Relaxed structures: P61 In2Se3(10-10) on I4/mmm La2O2Te(101)

1 cell of In2Se3(10-10) on 5 of La2O2Te(101), with [1-210] along [1-1-1]; the film is strained by +4.2% and −2.8% in the plane and −0.1% along its normal. The learned potential PET-MAD placed the film on the substrate, for up to three pairs of terminations. DFT then relaxed up to 6 Å on each side of the interface, with the rest of the substrate held and the rest of the film rigid, and the same atoms of each slab alone.

The interface (48 In, 50 La, 50 O, 72 Se and 25 Te atoms), relaxed in r2SCAN+rVV10:
245
Lattice="2.0565 6.8511 0 -18.5085 6.8511 0 0 0 57.6" pbc="T T F"
La 0 0.404 6.925
La -14.396 7.255 6.925
La -10.283 7.255 6.925
La -6.17 7.255 6.925
La -2.057 7.255 6.925
O -2.057 1.404 7.061
O -16.452 8.255 7.061
O -12.339 8.255 7.061
O -8.226 8.255 7.061
O -4.113 8.255 7.061
Te -12.338 4.809 7.984
Te -8.225 4.809 7.984
Te -4.112 4.809 7.984
Te 0.001 4.808 7.984
Te -14.395 11.66 7.984
O 0 1.133 9.025
O -14.395 7.984 9.025
O -10.282 7.984 9.025
O -6.169 7.984 9.025
O -2.056 7.984 9.025
La -6.169 2.303 9.276
La -2.056 2.303 9.276
La -16.452 9.154 9.276
La -12.339 9.154 9.276
La -8.226 9.154 9.276
La -14.396 6.239 10.66
La -10.283 6.239 10.66
La -6.17 6.239 10.66
La -2.057 6.239 10.66
La -16.452 13.09 10.66
O -16.452 7.429 10.961
O -12.339 7.429 10.961
O -8.226 7.429 10.961
O -4.113 7.429 10.961
O 0 7.429 10.961
Te -8.226 3.704 11.934
Te -4.113 3.704 11.934
Te 0 3.704 11.934
Te -14.396 10.555 11.934
Te -10.283 10.555 11.934
O -14.396 6.821 12.914
O -10.283 6.821 12.914
O -6.17 6.821 12.914
O -2.057 6.821 12.914
O -16.452 13.672 12.914
La -2.057 1.11 13.273
La -16.452 7.961 13.273
La -12.339 7.961 13.273
La -8.226 7.961 13.273
La -4.113 7.961 13.273
La -10.283 5.063 14.517
La -6.17 5.063 14.517
La -2.057 5.063 14.517
La -16.452 11.914 14.517
La -12.339 11.914 14.517
O -16.452 6.203 14.876
O -12.339 6.203 14.876
O -8.226 6.203 14.876
O -4.113 6.203 14.876
O 0 6.203 14.876
Te -4.113 2.469 15.857
Te 0 2.469 15.857
Te -14.396 9.32 15.857
Te -10.283 9.32 15.857
Te -6.17 9.32 15.857
O -14.396 5.586 16.838
O -10.283 5.586 16.838
O -6.17 5.586 16.838
O -2.057 5.586 16.838
O -16.452 12.437 16.838
La -16.452 6.726 17.197
La -12.339 6.726 17.197
La -8.226 6.726 17.197
La -4.113 6.726 17.197
La 0 6.726 17.197
La -10.283 3.828 18.441
La -6.17 3.828 18.441
La -2.057 3.829 18.441
La -16.452 10.68 18.441
La -12.339 10.68 18.441
O -12.339 4.969 18.799
O -8.226 4.969 18.799
O -4.113 4.969 18.799
O 0 4.969 18.799
O -14.396 11.82 18.799
Te 0 1.235 19.78
Te -14.396 8.086 19.78
Te -10.283 8.086 19.78
Te -6.17 8.086 19.78
Te -2.057 8.086 19.78
O -6.167 4.329 20.742
O -2.054 4.339 20.749
O -16.451 11.181 20.75
O -10.276 4.392 20.775
O -12.341 11.233 20.787
La -12.324 5.477 21.087
La -8.149 5.507 21.095
La -4.099 5.53 21.094
La -0.03 5.543 21.077
La -14.463 12.357 21.078
La -8.133 9.447 22.41
La -12.359 9.499 22.44
La -6.14 2.609 22.469
La -2.07 2.627 22.479
La -16.526 9.492 22.483
O -8.209 3.805 22.728
O -4.107 3.793 22.727
O 0.002 3.783 22.69
O -14.427 10.611 22.728
O -10.257 10.601 22.689
Te -6.169 6.878 23.539
Te -18.448 6.895 23.578
Te -2.037 6.931 23.626
Te -14.354 6.86 24.056
Te -10.298 7.123 24.123
O -12.378 10.243 24.631
O -8.15 10.183 24.632
O -6.148 3.459 24.657
O -2.05 3.52 24.656
O -16.504 10.323 24.734
La -0.048 4.595 24.848
La -4.106 4.529 24.895
La -14.454 11.261 24.91
La -8.155 4.312 25.001
La -10.223 10.94 24.96
In -13.831 6.651 26.84
Se -4.229 2.212 27.022
Se -7.528 6.741 27.022
In -10.037 7.272 26.977
Se -18.053 7.197 27.328
Se -14.239 9.168 27.292
Se -11.71 5.443 27.714
In -1.819 1.888 27.796
Se -0.4 4.056 27.893
In -16.781 9.448 28.067
Se -7.888 2.951 28.93
Se -14.906 5.615 29.099
Se -10.422 8.96 29.052
Se -4.145 6.27 29.204
In -6.594 7.309 29.316
In -3.156 8.764 29.389
In -13.027 9.851 29.539
In -15.424 12.847 29.575
Se -0.572 7.396 29.889
Se -15.905 10.468 30.316
Se -10.917 4.779 31.155
In -8.103 4.13 31.267
In -10.514 7.394 31.286
Se -1.202 4.257 31.372
In -3.743 5.043 31.474
Se -7.704 6.721 31.549
Se -13.251 8.117 31.472
Se -17.243 7.672 31.562
In -1.249 1.686 31.669
Se -5.372 3.09 31.72
Se -12.852 12.055 33.387
Se -3.357 6.603 33.502
Se -6.551 9.577 33.51
In -12.709 9.492 33.609
In -8.941 10.674 33.562
Se -16.718 10.776 33.596
In -0.816 5.303 33.75
Se -10.283 8.464 33.791
In -15.584 13.121 33.757
Se -1.663 0.74 33.99
Se -6.949 6.339 35.222
Se -5.103 2.892 35.415
Se -11.398 5.428 35.526
In -7.553 3.858 35.6
In -4.253 5.394 35.625
In -14.268 6.163 35.735
In -16.101 9.53 35.765
Se -1.638 4.076 35.897
Se -13.58 8.72 35.936
Se -16.959 7.117 36.118
Se -9.871 8.179 37.392
In -7.041 7.531 37.544
Se -2.23 0.831 37.578
In -9.492 10.746 37.635
In -2.701 8.501 37.688
Se -8.672 3.239 37.812
In -0.275 5.077 37.827
Se -16.237 11.154 37.803
Se -12.299 11.456 37.809
Se -4.314 6.538 37.968
Se -13.88 8.629 39.62
Se -4.385 3.178 39.735
Se -7.58 6.152 39.743
In -13.737 6.066 39.842
In -9.97 7.249 39.795
Se -17.747 7.351 39.828
In -1.844 1.878 39.983
Se -11.311 5.038 40.024
In -16.612 9.695 39.99
Se -0.635 4.165 40.223
Se -5.921 9.765 41.455
Se -4.074 6.317 41.647
In -6.525 7.284 41.833
Se -10.37 8.853 41.759
In -5.282 1.969 41.858
In -13.239 9.589 41.968
In -15.073 12.956 41.998
Se -0.609 7.502 42.13
Se -12.552 12.146 42.168
Se -15.931 10.543 42.351
Se -10.899 4.754 43.625
In -8.069 4.106 43.777
Se -1.202 4.256 43.811
In -3.729 5.075 43.921
In -10.52 7.321 43.867
Se -7.644 6.665 44.045
Se -17.265 7.728 44.036
Se -13.327 8.03 44.042
In -1.303 1.652 44.06
Se -5.342 3.112 44.201
Se -3.29 6.688 45.888
Se -12.846 12.039 45.949
Se -6.519 9.629 45.997
In -8.98 10.636 45.976
In -12.771 9.459 46.126
In -0.771 5.309 46.184
Se -16.782 10.764 46.165
In -15.498 13.061 46.241
Se -10.311 8.438 46.267
Se -1.624 0.749 46.469
Se -6.829 6.508 47.431
Se -5.173 3.058 47.839
Se -11.307 5.386 47.901
In -7.672 4.159 48.003
In -4.254 5.54 48.017
Se -1.686 4.352 48.448
In -14.276 6.071 48.383
Se -13.64 8.681 48.437
In -16.175 9.51 48.392
Se -16.984 7.031 48.646
In -7.044 7.885 49.66
In -2.542 8.31 49.737
In 0.154 5.526 49.827
In -9.715 10.472 49.78
Se -8.69 3.554 50.23
Se -9.521 7.963 50.295
Se -4.512 6.771 50.374
Se -11.914 11.56 50.528
Se -2.297 1.058 50.648
Se -16.495 10.893 50.55

The strained slab of P61 In2Se3(10-10) alone (48 In and 72 Se atoms), relaxed in r2SCAN+rVV10:
120
Lattice="2.0565 6.8511 0 -18.5085 6.8511 0 0 0 38.4" pbc="T T F"
Se -12.104 5.372 7.137
Se -0.005 3.692 7.407
Se -13.845 9.09 7.744
Se -7.859 6.183 7.775
Se -16.816 6.789 7.806
Se -4.15 3.072 8.022
In -14.162 6.463 8.206
In -10.273 6.671 8.269
In -16.44 9.401 8.361
In -1.8 2.391 8.598
Se -6.094 9.754 9.543
Se -4.125 6.406 9.768
In -6.716 7.2 9.827
Se -10.415 8.737 9.806
In -5.595 2.135 9.892
Se 0.373 7.122 10.045
In -13.103 9.728 10.185
In -15.227 12.84 10.254
Se -12.494 12.225 10.556
Se -15.922 10.406 10.719
Se -10.922 4.721 11.731
In -8.121 4.091 11.896
Se -1.256 4.175 11.894
In -3.787 5.08 11.997
In -10.519 7.301 12.003
Se -13.296 8.016 12.149
In -1.117 1.573 12.207
Se -7.656 6.641 12.165
Se -5.377 3.096 12.302
Se -17.078 7.688 12.261
Se -12.846 12.005 13.975
Se -3.351 6.553 14.09
Se -6.546 9.527 14.098
In -8.935 10.624 14.15
In -12.703 9.442 14.197
Se -16.712 10.726 14.184
In -0.81 5.253 14.338
In -15.578 13.071 14.345
Se -10.277 8.414 14.379
Se -1.657 0.69 14.578
Se -6.943 6.289 15.81
Se -5.097 2.842 16.003
Se -11.393 5.378 16.114
In -7.547 3.808 16.188
In -4.248 5.344 16.213
In -14.262 6.113 16.323
In -16.095 9.48 16.353
Se -1.632 4.026 16.485
Se -13.574 8.67 16.523
Se -16.953 7.067 16.706
Se -9.865 8.129 17.98
In -7.035 7.481 18.132
Se -0.168 7.632 18.166
In -9.486 10.696 18.223
In -2.695 8.451 18.276
In -0.269 5.027 18.415
Se -6.61 10.04 18.4
Se -16.231 11.104 18.391
Se -12.293 11.406 18.397
Se -4.308 6.488 18.556
Se -13.874 8.579 20.208
Se -4.379 3.128 20.323
Se -7.574 6.101 20.331
In -13.731 6.016 20.43
In -9.964 7.199 20.383
Se -17.741 7.301 20.416
In -1.838 1.828 20.571
Se -11.305 4.988 20.612
In -16.606 9.646 20.578
Se -0.629 4.115 20.811
Se -5.915 9.715 22.043
Se -4.069 6.267 22.235
Se -10.364 8.803 22.347
In -6.519 7.233 22.421
In -3.219 8.77 22.446
In -13.234 9.539 22.556
In -15.067 12.906 22.586
Se -0.603 7.452 22.718
Se -12.546 12.096 22.756
Se -15.925 10.493 22.939
Se -10.893 4.704 24.213
In -8.063 4.056 24.364
Se -1.196 4.207 24.399
In -3.723 5.025 24.509
In -10.514 7.27 24.455
In -1.297 1.602 24.648
Se -7.638 6.615 24.633
Se -17.259 7.678 24.624
Se -13.321 7.98 24.63
Se -5.336 3.062 24.789
Se -3.285 6.638 26.476
Se -12.84 11.988 26.537
Se -6.514 9.579 26.585
In -8.974 10.586 26.564
In -12.765 9.409 26.714
In -0.766 5.258 26.772
Se -16.776 10.714 26.753
In -15.492 13.011 26.829
Se -10.305 8.388 26.855
Se -1.619 0.699 27.057
Se -6.823 6.458 28.019
Se -5.168 3.008 28.427
Se -11.301 5.336 28.489
In -7.667 4.109 28.591
In -4.249 5.49 28.605
Se -1.68 4.302 29.036
In -14.27 6.021 28.97
Se -13.634 8.631 29.025
In -16.169 9.46 28.98
Se -16.979 6.981 29.234
In -7.039 7.835 30.248
In -2.536 8.26 30.325
In 0.159 5.476 30.415
In -9.709 10.422 30.368
Se -8.684 3.504 30.818
Se -9.516 7.913 30.883
Se -4.506 6.721 30.962
Se -16.489 10.843 31.138
Se -11.908 11.51 31.116
Se -2.292 1.008 31.236

The interface (48 In, 50 La, 50 O, 72 Se and 25 Te atoms), relaxed in r2SCAN+rVV10:
245
Lattice="2.0565 6.8511 0 -18.5085 6.8511 0 0 0 60.48" pbc="T T F"
La 0 0.404 7.849
La -14.396 7.255 7.849
La -10.283 7.255 7.849
La -6.17 7.255 7.849
La -2.057 7.255 7.849
O -2.057 1.404 7.986
O -16.452 8.255 7.986
O -12.339 8.255 7.986
O -8.226 8.255 7.986
O -4.113 8.255 7.986
Te -12.338 4.809 8.909
Te -8.225 4.809 8.909
Te -4.112 4.809 8.909
Te 0.001 4.808 8.909
Te -14.395 11.66 8.909
O 0 1.133 9.949
O -14.395 7.984 9.949
O -10.282 7.984 9.949
O -6.169 7.984 9.949
O -2.056 7.984 9.949
La -6.169 2.303 10.2
La -2.056 2.303 10.2
La -16.452 9.154 10.2
La -12.339 9.154 10.2
La -8.226 9.154 10.2
La -14.396 6.239 11.584
La -10.283 6.239 11.584
La -6.17 6.239 11.584
La -2.057 6.239 11.584
La -16.452 13.09 11.584
O -16.452 7.429 11.885
O -12.339 7.429 11.885
O -8.226 7.429 11.885
O -4.113 7.429 11.885
O 0 7.429 11.885
Te -8.226 3.704 12.858
Te -4.113 3.704 12.858
Te 0 3.704 12.858
Te -14.396 10.555 12.858
Te -10.283 10.555 12.858
O -14.396 6.821 13.838
O -10.283 6.821 13.838
O -6.17 6.821 13.838
O -2.057 6.821 13.838
O -16.452 13.672 13.838
La -2.057 1.11 14.197
La -16.452 7.961 14.197
La -12.339 7.961 14.197
La -8.226 7.961 14.197
La -4.113 7.961 14.197
La -10.283 5.063 15.441
La -6.17 5.063 15.441
La -2.057 5.063 15.441
La -16.452 11.914 15.441
La -12.339 11.914 15.441
O -16.452 6.203 15.8
O -12.339 6.203 15.8
O -8.226 6.203 15.8
O -4.113 6.203 15.8
O 0 6.203 15.8
Te -4.113 2.469 16.781
Te 0 2.469 16.781
Te -14.396 9.32 16.781
Te -10.283 9.32 16.781
Te -6.17 9.32 16.781
O -14.396 5.586 17.762
O -10.283 5.586 17.762
O -6.17 5.586 17.762
O -2.057 5.586 17.762
O -16.452 12.437 17.762
La -16.452 6.726 18.12
La -12.339 6.726 18.12
La -8.226 6.726 18.12
La -4.113 6.726 18.12
La 0 6.726 18.12
La -10.283 3.828 19.364
La -6.17 3.828 19.364
La -2.057 3.829 19.364
La -16.452 10.68 19.364
La -12.339 10.68 19.364
O -12.339 4.969 19.723
O -8.226 4.969 19.723
O -4.113 4.969 19.723
O 0 4.969 19.723
O -14.396 11.82 19.723
Te 0 1.235 20.704
Te -14.396 8.086 20.704
Te -10.283 8.086 20.704
Te -6.17 8.086 20.704
Te -2.057 8.086 20.704
O -10.259 4.336 21.663
O -6.157 4.337 21.698
O -2.061 4.343 21.709
O -12.361 11.231 21.675
O -16.489 11.265 21.708
La -12.281 5.514 21.985
La -8.215 5.514 22.031
La -4.152 5.542 22.037
La -0.087 5.533 22.021
La -14.376 12.375 21.986
La -12.318 9.479 23.317
La -16.482 9.553 23.284
La -8.186 9.436 23.356
La -6.168 2.645 23.451
La -2.131 2.711 23.477
O -10.253 10.604 23.543
O -14.471 10.677 23.647
O -8.211 3.789 23.667
O -4.126 3.845 23.725
O 0.001 3.826 23.762
Te -14.578 6.934 24.504
Te -10.377 6.912 24.499
Te -6.158 6.913 24.625
Te -1.885 6.889 24.619
O -12.284 10.346 25.435
Te -0.208 0.295 25.498
O -6.176 3.49 25.647
O -8.205 10.266 25.555
O -2.141 3.537 25.711
O -16.458 10.085 25.697
La -10.183 11.308 25.73
La -8.25 4.446 25.889
La -14.272 11.229 25.893
La -0.123 4.32 26.024
La -4.222 4.541 25.965
In -16.344 8.124 26.546
Se -14.102 8.734 27.695
Se -9.839 6.018 28.268
Se -13.605 5.154 28.401
In -12.095 7.198 28.679
Se -14.838 12.504 28.922
Se 0.75 3.081 29.124
Se -5.605 5.45 29.126
Se -1.065 6.856 29.14
Se -7.629 9.365 29.428
In 1.159 5.678 29.624
In -7.783 6.72 29.707
In -9.963 10.475 29.739
In -14.405 10.117 29.874
Se -11.94 8.982 30.494
Se -2.848 3.531 31.401
Se -15.217 8.182 31.457
In -17.749 8.952 31.54
In -0.824 7.761 31.563
Se -4.634 9.039 31.613
In -5.502 4.587 31.657
Se -11.615 5.057 31.821
In -9.134 3.571 31.886
Se 1.602 6.725 32.024
Se -7.973 5.894 32.143
Se -13.443 11.465 33.263
Se -11.597 8.017 33.455
Se 0.616 3.702 33.567
In -14.047 8.983 33.641
In -10.748 10.52 33.666
In -2.253 4.438 33.776
In -4.087 7.805 33.806
Se -8.132 9.201 33.938
Se -1.565 6.995 33.976
Se -4.944 5.392 34.159
Se -16.365 13.305 35.433
In -15.592 5.806 35.584
Se -8.725 5.956 35.619
In 0.466 2.169 35.675
In -11.252 6.775 35.729
Se -6.279 2.577 35.844
Se -2.341 2.879 35.85
In -8.825 3.351 35.868
Se -15.166 8.364 35.853
Se -12.865 4.812 36.009
Se -1.865 6.903 37.661
Se -10.879 8.303 37.776
Se -14.074 11.277 37.784
In -16.464 12.374 37.836
In -1.723 4.341 37.883
Se -5.732 5.625 37.869
In -8.338 7.003 38.023
In -4.597 7.97 38.031
Se 0.703 3.312 38.065
Se -7.129 9.291 38.263
Se -14.472 8.039 39.495
Se -10.569 11.443 39.688
Se -0.412 0.277 39.8
In -11.776 7.094 39.899
In -13.019 12.409 39.873
In -5.115 4.379 40.038
In -1.225 7.863 40.009
Se -2.594 3.569 40.209
Se -9.16 5.776 40.17
Se -3.916 8.817 40.392
Se -17.393 9.879 41.666
In -14.563 9.231 41.817
In 1.494 5.595 41.908
Se -7.696 9.382 41.852
In -10.223 10.201 41.962
Se -5.251 6.003 42.077
Se -1.313 6.304 42.083
In -7.797 6.777 42.101
Se -14.138 11.79 42.086
Se -11.836 8.238 42.242
Se -2.894 3.478 43.894
Se -11.907 4.878 44.009
Se -15.102 7.851 44.017
In -0.695 7.766 44.116
In -17.492 8.948 44.069
Se -4.704 9.05 44.102
In -9.366 3.577 44.256
In -5.626 4.544 44.264
Se 1.731 6.738 44.297
Se -8.157 5.865 44.496
Se -13.443 11.465 45.728
Se -11.597 8.017 45.921
Se 0.616 3.702 46.033
In -14.047 8.983 46.106
In -10.748 10.52 46.132
In -2.253 4.438 46.242
In -4.087 7.805 46.271
Se -1.565 6.995 46.442
Se -8.132 9.201 46.403
Se -4.944 5.392 46.625
Se -8.752 6.05 47.94
Se -16.483 13.342 47.983
In -17.783 8.954 48.093
In -13.686 12.522 48.124
Se -2.422 2.812 48.231
In -11.401 6.769 48.199
In -8.828 3.471 48.29
Se -15.101 8.255 48.302
Se -6.339 2.523 48.357
Se -10.75 11.525 48.493
Se -2.146 6.789 49.747
In -1.542 4.308 50.074
In -8.793 7.501 50.119
Se 0.788 3.32 50.434
In -4.743 7.715 50.394
Se -11.204 7.992 50.462
Se -13.93 11.678 50.512
In -16.341 12.482 50.464
Se -6.324 5.649 50.702
Se -7.088 9.322 50.712
In -5.019 3.891 51.859
In -1.034 7.794 51.867
Se -2.567 3.576 52.404
Se 1.09 6.693 52.594
Se -3.681 8.44 52.73

The strained slab of P61 In2Se3(10-10) alone (48 In and 72 Se atoms), relaxed in r2SCAN+rVV10:
120
Lattice="2.0565 6.8511 0 -18.5085 6.8511 0 0 0 40.32" pbc="T T F"
Se -14.076 8.671 7.397
Se -13.101 4.908 7.89
Se -9.815 6.436 8.096
Se -15.045 12.771 8.481
In -13.309 10.831 8.74
In -12.096 7.268 8.775
In -15.837 8.158 9.241
Se 0.678 2.995 9.499
Se -5.623 5.723 9.54
Se -1.091 6.692 9.467
Se -7.696 9.402 9.718
In 1.173 5.632 9.885
In -7.959 6.707 9.903
In -10.014 10.434 9.934
Se -12.267 9.197 10.579
Se -2.865 3.534 11.616
Se -15.319 7.741 11.798
In -0.823 7.79 11.779
Se -4.641 9.133 11.824
In -5.667 4.755 11.902
Se -11.911 5.17 11.917
In -17.727 8.847 11.95
In -9.129 3.537 12.084
Se 1.589 6.623 12.267
Se -8.269 5.947 12.37
Se -13.511 11.51 13.451
Se -11.665 8.062 13.644
Se 0.548 3.748 13.756
In -14.115 9.029 13.829
In -10.815 10.565 13.855
In -2.321 4.483 13.965
In -4.154 7.85 13.994
Se -8.2 9.247 14.126
Se -1.633 7.04 14.165
Se -5.012 5.437 14.348
Se -16.433 13.35 15.621
In -15.659 5.851 15.773
Se -8.792 6.002 15.808
In 0.398 2.215 15.864
In -11.319 6.821 15.918
Se -6.347 2.623 16.033
Se -2.409 2.924 16.039
Se -15.234 8.41 16.042
In -8.893 3.397 16.057
Se -12.932 4.858 16.198
Se -1.933 6.949 17.85
Se -10.947 8.349 17.964
Se -14.142 11.322 17.973
In -16.532 12.419 18.024
In -1.791 4.386 18.071
Se -5.8 5.67 18.058
In -8.406 7.048 18.212
In -4.665 8.015 18.22
Se 0.635 3.358 18.253
Se -7.197 9.336 18.452
Se -14.539 8.085 19.684
Se -10.636 11.488 19.877
Se -0.48 0.322 19.989
In -11.844 7.14 20.088
In -13.087 12.454 20.062
In -5.183 4.424 20.227
In -1.293 7.908 20.198
Se -2.662 3.615 20.398
Se -9.228 5.821 20.359
Se -3.984 8.863 20.581
Se -17.461 9.925 21.854
In -14.631 9.276 22.006
Se -7.764 9.427 22.041
In 1.427 5.64 22.097
In -10.291 10.246 22.151
Se -5.318 6.048 22.266
Se -1.38 6.35 22.272
In -7.865 6.822 22.29
Se -14.206 11.835 22.275
Se -11.904 8.283 22.431
Se -2.962 3.523 24.082
Se -11.975 4.923 24.197
Se -15.17 7.897 24.206
In -0.762 7.812 24.304
In -17.56 8.994 24.257
Se -4.772 9.096 24.291
In -9.434 3.623 24.445
In -5.694 4.59 24.453
Se 1.664 6.783 24.486
Se -8.225 5.911 24.685
Se -13.511 11.51 25.917
Se -11.665 8.062 26.11
Se 0.548 3.748 26.222
In -14.115 9.029 26.295
In -10.815 10.565 26.32
In -2.321 4.483 26.43
In -4.154 7.85 26.46
Se -1.633 7.04 26.631
Se -8.2 9.247 26.592
Se -5.012 5.437 26.814
Se -8.82 6.095 28.129
Se 1.958 6.536 28.172
In -17.851 9 28.282
In -13.754 12.568 28.312
Se -2.489 2.857 28.419
In -11.469 6.814 28.388
Se -6.407 2.569 28.545
In -8.896 3.516 28.479
Se -15.169 8.3 28.491
Se -10.817 11.571 28.682
Se -2.214 6.834 29.936
In -1.61 4.353 30.263
In -8.861 7.546 30.308
Se 0.721 3.365 30.623
In -4.811 7.76 30.583
Se -11.272 8.038 30.651
Se -13.997 11.724 30.701
In -16.408 12.527 30.653
Se -6.392 5.694 30.89
Se -7.156 9.368 30.901
In -5.087 3.936 32.048
In -1.102 7.839 32.055
Se -2.635 3.621 32.593
Se 1.023 6.738 32.782
Se -3.748 8.485 32.918
